Relaxed crystal structures

Rb2LiVSe4 (Fddd), relaxed in r2SCAN+rVV10:
{"group": "Fddd", "origin": 2, "cell": {"a": 6.04, "b": 13.395, "c": 23.819}, "sites": [["Rb", "16g", 0.125, 0.125, 0.4454], ["Li", "8a", 0.125, 0.125, 0.125], ["V", "8b", 0.125, 0.125, 0.625], ["Se", "32h", 0.0944, 0.2772, 0.9301]]}

Cs3VSe4 (Pnma), relaxed in r2SCAN+rVV10:
{"group": "Pnma", "cell": {"a": 10.054, "b": 11.768, "c": 10.028}, "sites": [["Cs", "8d", 0.9576, 0.0387, 0.206], ["Cs", "4c", 0.1492, 0.25, 0.5956], ["V", "4c", 0.2213, 0.25, 0.0213], ["Se", "4c", 0.0104, 0.25, 0.9359], ["Se", "4c", 0.2104, 0.25, 0.2473], ["Se", "8d", 0.329, 0.0901, 0.9542]]}

CsK2VSe4 (Pnma), relaxed in r2SCAN+rVV10:
{"group": "Pnma", "cell": {"a": 9.858, "b": 10.651, "c": 9.799}, "sites": [["K", "8d", 0.9543, 0.046, 0.2074], ["Cs", "4c", 0.1474, 0.25, 0.599], ["V", "4c", 0.2173, 0.25, 0.0183], ["Se", "4c", 0.0001, 0.25, 0.9366], ["Se", "4c", 0.2072, 0.25, 0.2495], ["Se", "8d", 0.3259, 0.0743, 0.9461]]}

Rb3VSe4 (Pnma), relaxed in r2SCAN+rVV10:
{"group": "Pnma", "cell": {"a": 9.742, "b": 11.219, "c": 9.705}, "sites": [["Rb", "8d", 0.953, 0.0417, 0.2057], ["Rb", "4c", 0.1439, 0.25, 0.5935], ["V", "4c", 0.2181, 0.25, 0.0194], ["Se", "4c", 0.0015, 0.25, 0.9279], ["Se", "4c", 0.203, 0.25, 0.2527], ["Se", "8d", 0.3306, 0.0825, 0.9519]]}

K3VS4 (Pnma), relaxed in r2SCAN+rVV10:
{"group": "Pnma", "cell": {"a": 9.07, "b": 10.439, "c": 9.079}, "sites": [["K", "8d", 0.9487, 0.0436, 0.2075], ["K", "4c", 0.1401, 0.25, 0.5882], ["V", "4c", 0.2163, 0.25, 0.0167], ["S", "4c", -0.0021, 0.25, 0.9225], ["S", "4c", 0.198, 0.25, 0.252], ["S", "8d", 0.331, 0.0803, 0.95]]}

Rb2NaVSe4 (Fddd), relaxed in r2SCAN+rVV10:
{"group": "Fddd", "origin": 2, "cell": {"a": 6.688, "b": 13.447, "c": 23.302}, "sites": [["Rb", "16g", 0.125, 0.125, 0.4433], ["Na", "8a", 0.125, 0.125, 0.125], ["V", "8b", 0.125, 0.125, 0.625], ["Se", "32h", 0.0668, 0.2749, 0.9321]]}

CsVN2 (Fd-3m), relaxed in r2SCAN+rVV10:
{"group": "Fd-3m", "origin": 2, "cell": {"a": 8.294}, "sites": [["Cs", "8a", 0.125, 0.125, 0.125], ["V", "8b", 0.375, 0.375, 0.375], ["N", "16d", 0.5, 0.5, 0.5]]}

KVN2 (I-42d), relaxed in r2SCAN+rVV10:
{"group": "I-42d", "cell": {"a": 5.583, "c": 8.033}, "sites": [["K", "4b", 0, 0, 0.5], ["V", "4a", 0, 0, 0], ["N", "8d", 0.0893, 0.25, 0.125]]}

Cs2TaVN4 (I-4), relaxed in r2SCAN+rVV10:
{"group": "I-4", "cell": {"a": 6.041, "c": 8.551}, "sites": [["Cs", "2b", 0, 0, 0.5], ["Cs", "2d", 0, 0.5, 0.75], ["V", "2a", 0, 0, 0], ["Ta", "2c", 0, 0.5, 0.25], ["N", "8g", 0.0303, 0.2409, 0.1207]]}

Ba2VN3 (Cmce), relaxed in r2SCAN:
{"group": "Cmce", "cell": {"a": 5.884, "b": 11.583, "c": 12.999}, "sites": [["Ba", "8f", 0, 0.944, 0.1457], ["Ba", "8f", 0, 0.6409, 0.0775], ["V", "8f", 0, 0.2549, 0.1679], ["N", "8f", 0, 0.4037, 0.1344], ["N", "8f", 0, 0.1666, 0.0573], ["N", "8e", 0.25, 0.2227, 0.25]]}

Rb2VPN4 (F-43m), relaxed in r2SCAN:
{"group": "F-43m", "cell": {"a": 7.889}, "sites": [["Rb", "4a", 0, 0, 0], ["Rb", "4c", 0.25, 0.25, 0.25], ["V", "4b", 0.5, 0.5, 0.5], ["P", "4d", 0.75, 0.75, 0.75], ["N", "16e", 0.6309, 0.6309, 0.6309]]}

CsRbTaVN4 (I-4), relaxed in r2SCAN+rVV10:
{"group": "I-4", "cell": {"a": 5.959, "c": 8.46}, "sites": [["Cs", "2b", 0, 0, 0.5], ["Rb", "2d", 0, 0.5, 0.75], ["V", "2a", 0, 0, 0], ["Ta", "2c", 0, 0.5, 0.25], ["N", "8g", 0.0575, 0.2398, 0.1213]]}

Cs4TaV2PN8 (I-42d), relaxed in r2SCAN+rVV10:
{"group": "I-42d", "cell": {"a": 8.264, "c": 16.486}, "sites": [["Cs", "8c", 0, 0, 0.2413], ["Cs", "8d", 0.7344, 0.25, 0.125], ["Ta", "4a", 0, 0, 0], ["P", "4b", 0, 0, 0.5], ["V", "8d", 0.2782, 0.25, 0.125], ["N", "16e", 0.149, 0.1209, 0.0662], ["N", "16e", 0.3986, 0.3738, 0.0579]]}
